Relaxed structures: Ge0.875Sn0.125/Si0.4375Ge0.46875Sn0.09375 on Ge0.9Sn0.1(001)

Each layer is strained to the substrate's lattice, and an alloy is one quasirandom cell.

Bulk Si0.4375Ge0.46875Sn0.09375, strained in its (001) plane (15 Ge, 14 Si and 3 Sn atoms), relaxed in r2SCAN+rVV10:
32
Lattice="8.1162 0 0 0 8.1162 0 0 0 11.0981" pbc="T T T"
Si 8.091 0.047 0.703
Ge 8.096 4.011 0.758
Si 4.082 4.15 0.823
Si 4.085 8.024 0.766
Ge 2.024 0.017 2.066
Ge 6.095 0.006 2.12
Si 2.033 4.044 2.072
Si 6.087 4.058 2.118
Si 2.051 2.075 3.419
Si 6.063 2.077 3.424
Ge 1.999 6.045 3.433
Si 6.111 6.044 3.434
Si 4.072 2.13 4.706
Ge 8.097 2.05 4.771
Ge 4.088 5.985 4.769
Ge 8.081 6.068 4.827
Ge 8.085 0.005 6.178
Sn 4.08 0.051 6.184
Ge 4.082 3.995 6.232
Ge 8.096 4.053 6.232
Si 2.014 3.978 7.536
Ge 1.924 0.08 7.604
Si 6.109 4.029 7.643
Ge 6.181 0.016 7.713
Ge 1.896 2.075 8.986
Si 6.216 2.066 8.991
Sn 2.05 6.05 9.056
Ge 6.08 6.04 9.071
Sn 4.083 2.044 10.424
Si 8.082 2.038 10.43
Si 4.152 6.071 10.542
Ge 8.038 6.088 10.536

A superlattice of the two layers (65 Ge, 23 Si and 8 Sn atoms), relaxed in r2SCAN:
96
Lattice="8.1162 0 0 0 8.1162 0 0 0 34.0082" pbc="T T T"
Ge 4.066 0.027 0.705
Ge 4.074 4.029 0.688
Ge 8.103 4.072 0.695
Ge 8.113 8.101 0.697
Ge 2.024 4.077 2.064
Ge 6.096 4.055 2.134
Ge 2.022 8.095 2.105
Ge 6.1 8.115 2.132
Ge 1.95 2.052 3.432
Ge 6.174 2.026 3.534
Ge 2.045 6.059 3.536
Ge 6.076 6.085 3.574
Ge 0.054 2.046 4.965
Sn 4.013 2.042 4.986
Ge 0.023 6.069 4.952
Ge 4.039 6.062 5.019
Ge 0.105 8.104 6.335
Ge 0.027 4.071 6.419
Ge 4.043 4.122 6.544
Ge 3.939 8.035 6.463
Sn 6.118 0.052 7.851
Ge 6.131 4.03 7.861
Ge 1.997 4.093 7.941
Ge 1.982 8.077 7.932
Ge 1.944 2.029 9.308
Ge 6.186 2.13 9.38
Ge 2.004 6.084 9.431
Sn 6.093 6.013 9.518
Ge 0.026 2.054 10.862
Sn 4.045 2.053 10.862
Ge 0.106 6.077 10.963
Ge 3.939 6.068 10.973
Ge 0.022 0.006 12.312
Ge 0.047 4.063 12.345
Ge 4.036 8.055 12.399
Ge 4.01 4.123 12.453
Ge 6.111 8.082 13.749
Ge 6.121 4.095 13.76
Ge 2.003 8.114 13.794
Ge 1.991 4.066 13.851
Ge 6.165 2.026 15.11
Ge 1.947 2.016 15.191
Ge 6.107 6.094 15.237
Ge 2.007 6.105 15.254
Ge 8.092 1.994 16.632
Sn 4.079 2.035 16.666
Ge 4.057 6.087 16.671
Ge 8.114 6.123 16.679
Si 8.104 0.009 18.05
Ge 8.109 4.05 18.037
Si 4.063 4.151 18.129
Si 4.066 8.028 18.1
Ge 2.024 0.016 19.422
Si 2.028 4.046 19.398
Si 6.087 4.081 19.412
Ge 6.089 8.095 19.445
Si 6.065 2.082 20.73
Si 2.045 2.081 20.763
Ge 2.003 6.037 20.782
Si 6.107 6.035 20.779
Si 4.078 2.133 22.041
Ge 8.088 2.052 22.115
Ge 4.09 5.979 22.129
Ge 8.079 6.063 22.177
Ge 8.08 0.004 23.535
Sn 4.082 0.056 23.541
Ge 4.085 3.987 23.593
Ge 8.092 4.05 23.593
Si 2.013 3.974 24.902
Ge 1.921 0.08 24.974
Si 6.11 4.025 25.014
Ge 6.183 0.016 25.088
Ge 1.893 2.078 26.365
Si 6.22 2.069 26.373
Sn 2.05 6.042 26.438
Ge 6.081 6.032 26.457
Sn 4.084 2.045 27.805
Si 8.083 2.045 27.825
Si 4.153 6.063 27.935
Ge 8.039 6.075 27.94
Si 8.092 0.051 29.187
Si 4.087 8.025 29.247
Ge 8.095 4.002 29.297
Si 4.085 4.14 29.324
Ge 2.026 0.02 30.547
Ge 6.096 0.015 30.606
Si 2.059 4.037 30.608
Si 6.062 4.046 30.666
Si 2.074 2.045 31.945
Ge 2.017 6.07 31.937
Si 6.1 6.074 31.937
Si 6.05 2.044 31.981
Ge 0.005 2.032 33.292
Si 4.059 2.024 33.311
Ge 4.094 6.093 33.31
Ge 8.082 6.084 33.304
